Relaxed crystal structures

NaAuF4 (I4/mcm), relaxed in r2SCAN+rVV10:
{"group": "I4/mcm", "cell": {"a": 5.554, "c": 10.362}, "sites": [["Na", "4a", 0, 0, 0.25], ["Au", "4d", 0, 0.5, 0], ["F", "16l", 0.1753, 0.6753, 0.1314]]}

CaPdF4 (I4/mcm), no spin, relaxed in r2SCAN+rVV10:
{"group": "I4/mcm", "cell": {"a": 5.496, "c": 10.497}, "sites": [["Ca", "4a", 0, 0, 0.25], ["Pd", "4d", 0, 0.5, 0], ["F", "16l", 0.1773, 0.6773, 0.1361]]}

Na4AuGa (I4/mcm), relaxed in r2SCAN+rVV10:
{"group": "I4/mcm", "cell": {"a": 7.522, "c": 10.772}, "sites": [["Ga", "4a", 0, 0, 0.25], ["Au", "4c", 0, 0, 0], ["Na", "16l", 0.1738, 0.6738, 0.131]]}

Li4AuGa (I4/mcm), no spin, relaxed in r2SCAN+rVV10:
{"group": "I4/mcm", "cell": {"a": 6.439, "c": 10.316}, "sites": [["Ga", "4a", 0, 0, 0.25], ["Au", "4c", 0, 0, 0], ["Li", "16l", 0.1731, 0.6731, 0.1301]]}

AuF3 (I4/mcm), relaxed in r2SCAN+rVV10:
{"group": "I4/mcm", "cell": {"a": 5.946, "c": 8.179}, "sites": [["Au", "4d", 0, 0.5, 0], ["F", "4b", 0, 0.5, 0.25], ["F", "8h", 0.2339, 0.7339, 0]]}

BeAuF4 (I4/mcm), relaxed in r2SCAN+rVV10:
{"group": "I4/mcm", "cell": {"a": 5.458, "c": 11.079}, "sites": [["Be", "4b", 0, 0.5, 0.25], ["Au", "4d", 0, 0.5, 0], ["F", "16l", 0.1538, 0.6538, 0.157]]}

LiAuF4 (I4/mcm), relaxed in r2SCAN+rVV10:
{"group": "I4/mcm", "cell": {"a": 5.533, "c": 11.334}, "sites": [["Li", "4b", 0, 0.5, 0.25], ["Au", "4d", 0, 0.5, 0], ["F", "16l", 0.166, 0.666, 0.1269]]}

RbNa2AuSi4 (I4/mcm), relaxed in r2SCAN+rVV10:
{"group": "I4/mcm", "cell": {"a": 8.745, "c": 11.672}, "sites": [["Rb", "4a", 0, 0, 0.25], ["Na", "8h", 0.2704, 0.7704, 0], ["Au", "4d", 0, 0.5, 0], ["Si", "16l", 0.105, 0.605, 0.1851]]}

BeAuF5 (C2/c), relaxed in r2SCAN+rVV10:
{"group": "C2/c", "cell": {"a": 8.878, "b": 4.161, "c": 8.907, "beta": 90.06}, "sites": [["Be", "4e", 0, 0.0101, 0.25], ["Au", "4c", 0.25, 0.25, 0], ["F", "4d", 0.25, 0.25, 0.5], ["F", "8f", 0.0446, 0.2294, 0.1156], ["F", "8f", 0.1354, 0.2072, 0.7937]]}

CsAuF3 (I4/mcm), relaxed in r2SCAN+rVV10:
{"group": "I4/mcm", "cell": {"a": 6.638, "c": 8.668}, "sites": [["Cs", "4a", 0, 0, 0.25], ["Au", "4d", 0, 0.5, 0], ["F", "4b", 0, 0.5, 0.25], ["F", "8h", 0.2143, 0.7143, 0]]}
